Relaxed structures: I-42d AgInSe2(101) on Fm-3m K2O(110)

2 cells of AgInSe2(101) on 3 of K2O(110), with [010] along [001]; the film is strained by +3.3% and +1.1% in the plane and −2.8% along its normal. The learned potential PET-MAD placed the film on the substrate, for up to three pairs of terminations. DFT then relaxed up to 6 Å on each side of the interface, with the rest of the substrate held and the rest of the film rigid, and the same atoms of each slab alone.

The interface (20 Ag, 20 In, 54 K, 27 O and 40 Se atoms), relaxed in r2SCAN+rVV10:
161
Lattice="0 6.3315 0 -13.4311 0 0 0 0 60.48" pbc="T T F"
K -11.191 1.493 7.588
K -6.715 1.493 7.588
K -2.237 1.493 7.588
K -11.189 4.839 7.586
K -6.712 4.839 7.586
K -2.235 4.839 7.586
O -8.957 6.33 7.865
O -4.48 6.33 7.865
O -0.002 6.33 7.865
O -11.197 3.165 9.779
O -6.72 3.165 9.779
O -2.243 3.165 9.779
K -8.956 1.598 9.912
K -4.479 1.598 9.912
K -0.002 1.598 9.912
K -8.953 4.733 9.916
K -4.476 4.733 9.916
K 0.001 4.733 9.916
O -8.954 0 12.128
O -4.477 0 12.128
O 0 0 12.128
K -11.193 1.583 12.128
K -6.716 1.583 12.128
K -2.239 1.583 12.128
K -11.193 4.749 12.128
K -6.716 4.749 12.128
K -2.239 4.749 12.128
K -8.954 1.583 14.366
K -4.477 1.583 14.366
K 0 1.583 14.366
O -11.193 3.166 14.366
O -6.716 3.166 14.366
O -2.239 3.166 14.366
K -8.954 4.749 14.366
K -4.477 4.749 14.366
K 0 4.749 14.366
O -8.954 0 16.605
O -4.477 0 16.605
O 0 0 16.605
K -11.193 1.583 16.605
K -6.716 1.583 16.605
K -2.239 1.583 16.605
K -11.193 4.749 16.605
K -6.716 4.749 16.605
K -2.239 4.749 16.605
K -8.954 1.583 18.843
K -4.477 1.583 18.843
K 0 1.583 18.843
O -11.193 3.166 18.843
O -6.716 3.166 18.843
O -2.239 3.166 18.843
K -8.954 4.749 18.843
K -4.477 4.749 18.843
K 0 4.749 18.843
K -2.202 4.729 20.99
K -6.657 4.767 21.049
O -4.484 6.325 20.997
O -13.398 0.008 21.126
O -9.001 0.024 21.138
K -2.218 1.536 21.079
K -11.127 1.592 21.147
K -6.81 1.587 21.052
K -11.32 4.747 21.154
K -4.62 1.697 23.111
K -9.014 4.718 23.142
O -2.198 3.125 23.157
O -6.835 3.231 23.208
K -13.312 1.819 23.299
K -4.202 4.811 23.275
K -8.886 1.648 23.641
O -11.102 3.287 23.563
K -0.35 4.924 23.562
K -6.698 5.131 24.964
O -4.526 0.152 25.166
O -13.103 0.377 25.408
K -2.618 1.862 25.438
K -11.153 5.087 25.519
O -8.953 0.259 26.069
K -10.981 2.028 26.197
K -6.355 1.577 26.28
Se -0.252 0.778 27.126
K -3.546 5.282 27.241
Se -6.703 4.418 27.867
In -8.791 5.94 28.003
Se -10.886 4.469 28.697
Se -4.19 1.594 28.872
In -1.543 2.006 29.387
In -12.914 5.992 29.453
In -6.276 2.807 29.821
Se -8.348 1.249 30.062
Se -1.548 4.545 30.212
Ag -10.299 2.967 30.807
Ag -3.66 6.122 30.776
Se -12.14 1.174 31.512
Se -5.54 4.453 31.664
Ag -0.679 2.878 32.135
Ag -7.56 6.145 32.126
Se -2.778 1.283 32.855
Se -9.493 4.449 32.855
In -4.775 2.837 33.532
In -11.491 6.002 33.532
Se -6.824 1.341 34.168
Se -0.108 4.507 34.168
In -8.869 2.839 34.808
In -2.154 6.005 34.808
Se -10.866 1.284 35.485
Se -4.15 4.45 35.485
Ag -12.949 2.803 36.123
Ag -6.233 5.969 36.123
Se -1.533 1.223 36.811
Se -8.249 4.389 36.811
Ag -3.554 2.8 37.49
Ag -10.269 5.966 37.49
Se -5.639 1.283 38.137
Se -12.354 4.449 38.137
In -7.636 2.837 38.814
In -0.92 6.002 38.814
Se -9.685 1.341 39.45
Se -2.969 4.507 39.45
In -11.73 2.839 40.09
In -5.015 6.005 40.09
Se -0.296 1.284 40.767
Se -7.011 4.45 40.767
Ag -2.379 2.803 41.405
Ag -9.094 5.969 41.405
Se -4.394 1.223 42.093
Se -11.11 4.389 42.093
Ag -6.415 2.8 42.772
Ag -13.13 5.966 42.772
Se -8.5 1.283 43.418
Se -1.784 4.449 43.418
In -10.497 2.837 44.096
In -3.781 6.002 44.096
Se -12.546 1.341 44.731
Se -5.83 4.507 44.731
In -1.16 2.839 45.372
In -7.876 6.005 45.372
Se -3.157 1.284 46.049
Se -9.872 4.45 46.049
Ag -5.24 2.803 46.687
Ag -11.955 5.969 46.687
Se -7.255 1.223 47.375
Se -0.54 4.389 47.375
Ag -9.276 2.8 48.054
Ag -2.56 5.966 48.054
Se -11.323 1.268 48.684
Se -4.607 4.434 48.684
In -13.267 2.864 49.363
In -6.551 6.029 49.363
Se -1.933 1.409 49.954
Se -8.648 4.575 49.954
In -3.944 2.934 50.739
In -10.659 6.099 50.739
Se -6.079 1.436 51.273
Se -12.794 4.602 51.273
Ag -8.633 2.519 51.488
Ag -1.917 5.685 51.488
Ag -11.438 2.753 52.242
Ag -4.723 5.919 52.242
Se -9.973 0.881 52.938
Se -3.258 4.046 52.938

The strained slab of I-42d AgInSe2(101) alone (20 Ag, 20 In and 40 Se atoms), relaxed in r2SCAN+rVV10:
80
Lattice="0 6.3315 0 -13.4311 0 0 0 0 38.4" pbc="T T F"
Se -0.085 1.441 6.585
Se -6.798 4.606 6.584
Se -4.214 1.343 7.529
Se -10.929 4.51 7.531
In -1.957 2.489 7.891
In -8.67 5.653 7.891
In -6.126 2.885 8.361
In -12.843 6.051 8.362
Se -8.261 1.499 9.174
Se -1.547 4.664 9.174
Ag -10.45 3.044 9.669
Ag -3.736 6.211 9.67
Se -12.239 1.238 10.42
Se -5.523 4.404 10.419
Ag -0.802 2.886 11.014
Ag -7.517 6.051 11.014
Se -2.857 1.33 11.733
Se -9.572 4.496 11.733
In -4.854 2.884 12.411
In -11.57 6.05 12.411
Se -6.903 1.389 13.046
Se -0.187 4.554 13.046
In -8.949 2.886 13.687
In -2.233 6.052 13.687
Se -10.945 1.331 14.363
Se -4.229 4.497 14.363
Ag -13.028 2.851 15.002
Ag -6.313 6.016 15.002
Se -1.613 1.27 15.69
Se -8.328 4.436 15.69
Ag -3.633 2.847 16.368
Ag -10.349 6.013 16.368
Se -5.718 1.33 17.015
Se -12.434 4.496 17.015
In -7.715 2.884 17.692
In -1 6.05 17.692
Se -9.764 1.389 18.328
Se -3.049 4.554 18.328
In -11.81 2.886 18.968
In -5.094 6.052 18.968
Se -0.375 1.331 19.645
Se -7.091 4.497 19.645
Ag -2.458 2.851 20.284
Ag -9.174 6.016 20.284
Se -4.474 1.27 20.971
Se -11.189 4.436 20.971
Ag -6.494 2.847 21.65
Ag -13.21 6.013 21.65
Se -8.579 1.33 22.297
Se -1.863 4.496 22.297
In -10.576 2.884 22.974
In -3.861 6.05 22.974
Se -12.625 1.389 23.61
Se -5.91 4.554 23.61
In -1.24 2.886 24.25
In -7.955 6.052 24.25
Se -3.236 1.331 24.927
Se -9.952 4.497 24.927
Ag -5.319 2.851 25.566
Ag -12.035 6.016 25.566
Se -7.335 1.27 26.253
Se -0.619 4.436 26.253
Ag -9.355 2.847 26.932
Ag -2.64 6.013 26.932
Se -11.402 1.316 27.562
Se -4.687 4.481 27.562
In -13.346 2.911 28.241
In -6.63 6.077 28.241
Se -2.012 1.457 28.832
Se -8.728 4.622 28.832
In -4.023 2.981 29.618
In -10.739 6.147 29.618
Se -6.158 1.483 30.152
Se -12.874 4.649 30.152
Ag -8.712 2.567 30.366
Ag -1.997 5.732 30.366
Ag -11.518 2.8 31.121
Ag -4.802 5.966 31.121
Se -10.053 0.928 31.816
Se -3.337 4.094 31.816

The interface (20 Ag, 20 In, 54 K, 27 O and 40 Se atoms), relaxed in r2SCAN+rVV10:
161
Lattice="0 6.3315 0 -13.4311 0 0 0 0 60.48" pbc="T T F"
K -11.191 1.493 7.591
K -6.715 1.493 7.591
K -2.237 1.493 7.591
K -11.189 4.839 7.589
K -6.712 4.839 7.589
K -2.235 4.839 7.589
O -8.957 6.33 7.868
O -4.48 6.33 7.868
O -0.002 6.33 7.868
O -11.197 3.165 9.782
O -6.72 3.165 9.782
O -2.243 3.165 9.782
K -8.956 1.598 9.915
K -4.479 1.598 9.915
K -0.002 1.598 9.915
K -8.953 4.733 9.919
K -4.476 4.733 9.919
K 0.001 4.733 9.919
O -8.954 0 12.13
O -4.477 0 12.13
O 0 0 12.13
K -11.193 1.583 12.13
K -6.716 1.583 12.13
K -2.239 1.583 12.13
K -11.193 4.749 12.13
K -6.716 4.749 12.13
K -2.239 4.749 12.13
K -8.954 1.583 14.369
K -4.477 1.583 14.369
K 0 1.583 14.369
O -11.193 3.166 14.369
O -6.716 3.166 14.369
O -2.239 3.166 14.369
K -8.954 4.749 14.369
K -4.477 4.749 14.369
K 0 4.749 14.369
O -8.954 0 16.608
O -4.477 0 16.608
O 0 0 16.608
K -11.193 1.583 16.608
K -6.716 1.583 16.608
K -2.239 1.583 16.608
K -11.193 4.749 16.608
K -6.716 4.749 16.608
K -2.239 4.749 16.608
K -8.954 1.583 18.846
K -4.477 1.583 18.846
K 0 1.583 18.846
O -11.193 3.166 18.846
O -6.716 3.166 18.846
O -2.239 3.166 18.846
K -8.954 4.749 18.846
K -4.477 4.749 18.846
K 0 4.749 18.846
K -6.642 1.579 21.017
K -11.217 4.741 21.04
K -6.703 4.77 21.028
K -2.368 1.589 21.115
K -2.208 4.756 21.082
O -13.409 6.293 21.136
O -8.979 6.307 21.064
O -4.46 6.323 21.056
K -11.15 1.573 21.173
O -6.659 3.165 23.113
K -9.021 4.512 23.12
K -4.434 4.671 23.194
K -0.257 1.595 23.294
O -2.261 3.169 23.322
K -13.348 4.667 23.346
K -8.525 1.358 23.429
O -11.238 3.053 23.45
K -4.63 1.527 23.713
K -11.188 0.899 24.922
K -6.769 4.505 25.319
O -9.021 5.927 25.32
O -0.374 0.081 25.387
K -2.161 4.367 25.575
O -4.358 5.826 25.556
K -10.585 4.051 25.986
K -2.637 1.162 26.426
Se -13.101 5.963 27.043
K -8.08 0.526 27.432
Ag -4.612 4.996 27.484
Se -5.485 2.499 27.797
Ag -11.438 1.124 28.386
Ag -0.646 0.802 29.306
Se -9.773 2.861 29.255
Ag -6.78 4.087 29.28
Se -3.019 5.92 29.424
In -11.866 4.842 29.625
In -4.962 1.239 30.005
Se -0.208 2.959 30.644
Se -7.085 6.158 30.695
In -9.266 1.294 31.305
In -2.311 4.278 31.347
Se -4.353 2.799 31.986
Se -11.059 5.933 31.998
Ag -13.102 1.168 32.583
Ag -6.386 4.333 32.583
Se -8.402 2.753 33.271
Se -1.686 5.919 33.271
Ag -3.707 1.164 33.95
Ag -10.423 4.33 33.95
Se -12.507 2.813 34.596
Se -5.792 5.979 34.596
In -7.789 1.201 35.274
In -1.074 4.367 35.274
Se -3.122 2.871 35.909
Se -9.838 6.037 35.909
In -11.883 1.204 36.55
In -5.168 4.369 36.55
Se -7.164 2.814 37.227
Se -0.449 5.98 37.227
Ag -2.532 1.168 37.865
Ag -9.247 4.333 37.865
Se -11.263 2.753 38.553
Se -4.547 5.919 38.553
Ag -6.568 1.164 39.232
Ag -13.284 4.33 39.232
Se -1.937 2.813 39.878
Se -8.653 5.979 39.878
In -10.65 1.201 40.556
In -3.935 4.367 40.556
Se -5.983 2.871 41.191
Se -12.699 6.037 41.191
In -1.313 1.204 41.832
In -8.029 4.369 41.832
Se -10.025 2.814 42.509
Se -3.31 5.98 42.509
Ag -5.393 1.168 43.147
Ag -12.108 4.333 43.147
Se -0.693 2.753 43.835
Se -7.409 5.919 43.835
Ag -9.429 1.164 44.514
Ag -2.714 4.33 44.514
Se -4.798 2.813 45.16
Se -11.514 5.979 45.16
In -0.08 1.201 45.838
In -6.796 4.367 45.838
Se -8.844 2.871 46.473
Se -2.129 6.037 46.473
In -4.175 1.204 47.114
In -10.89 4.369 47.114
Se -12.886 2.814 47.79
Se -6.171 5.98 47.79
Ag -8.227 1.207 48.509
Ag -1.511 4.373 48.509
Se -3.503 2.723 49.105
Se -10.218 5.889 49.105
Ag -12.008 1.36 49.853
Ag -5.293 4.525 49.853
Se -7.484 2.985 50.351
Se -0.768 6.151 50.351
In -2.904 1.204 51.164
In -9.62 4.37 51.164
In -7.082 0.808 51.632
In -0.366 3.974 51.632
Se -11.536 2.832 51.991
Se -4.82 5.998 51.991
Se -2.239 2.931 52.937
Se -8.955 6.097 52.937

The strained slab of I-42d AgInSe2(101) alone (20 Ag, 20 In and 40 Se atoms), relaxed in r2SCAN+rVV10:
80
Lattice="0 6.3315 0 -13.4311 0 0 0 0 38.4" pbc="T T F"
Se -5.726 2.439 6.592
Se -12.441 5.604 6.591
Ag -10.987 1.16 7.243
Ag -4.271 4.326 7.243
Ag -0.359 0.906 8.032
Ag -7.075 4.072 8.034
Se -9.616 2.978 8.244
Se -2.9 6.144 8.244
In -5.017 1.322 8.775
In -11.733 4.487 8.775
Se -0.312 2.96 9.558
Se -7.027 6.127 9.559
In -9.125 1.249 10.157
In -2.409 4.415 10.157
Se -4.358 2.822 10.832
Se -11.074 5.987 10.832
Ag -13.127 1.189 11.461
Ag -6.412 4.354 11.461
Se -8.427 2.774 12.149
Se -1.712 5.94 12.149
Ag -3.732 1.185 12.828
Ag -10.448 4.351 12.828
Se -12.533 2.834 13.474
Se -5.817 6 13.474
In -7.815 1.222 14.152
In -1.099 4.388 14.152
Se -3.148 2.892 14.787
Se -9.863 6.058 14.787
In -11.909 1.224 15.428
In -5.193 4.39 15.428
Se -7.19 2.835 16.105
Se -0.474 6.001 16.105
Ag -2.557 1.189 16.743
Ag -9.273 4.354 16.743
Se -11.288 2.774 17.431
Se -4.573 5.94 17.431
Ag -6.594 1.185 18.11
Ag -13.309 4.351 18.11
Se -1.963 2.834 18.756
Se -8.678 6 18.756
In -10.676 1.222 19.434
In -3.96 4.388 19.434
Se -6.009 2.892 20.069
Se -12.724 6.058 20.069
In -1.339 1.224 20.71
In -8.054 4.39 20.71
Se -10.051 2.835 21.386
Se -3.335 6.001 21.386
Ag -5.418 1.189 22.025
Ag -12.134 4.354 22.025
Se -0.718 2.774 22.713
Se -7.434 5.94 22.713
Ag -9.455 1.185 23.392
Ag -2.739 4.351 23.392
Se -4.824 2.834 24.038
Se -11.539 6 24.038
In -0.106 1.222 24.716
In -6.821 4.388 24.716
Se -8.87 2.892 25.351
Se -2.154 6.058 25.351
In -4.2 1.224 25.991
In -10.915 4.39 25.991
Se -12.912 2.835 26.668
Se -6.196 6.001 26.668
Ag -8.252 1.228 27.387
Ag -1.537 4.394 27.387
Se -3.528 2.744 27.983
Se -10.244 5.91 27.983
Ag -12.034 1.381 28.73
Ag -5.318 4.546 28.73
Se -7.509 3.006 29.229
Se -0.793 6.172 29.229
In -2.929 1.225 30.041
In -9.645 4.391 30.041
In -7.107 0.829 30.509
In -0.392 3.995 30.509
Se -11.561 2.853 30.869
Se -4.846 6.019 30.869
Se -2.264 2.952 31.815
Se -8.98 6.118 31.815
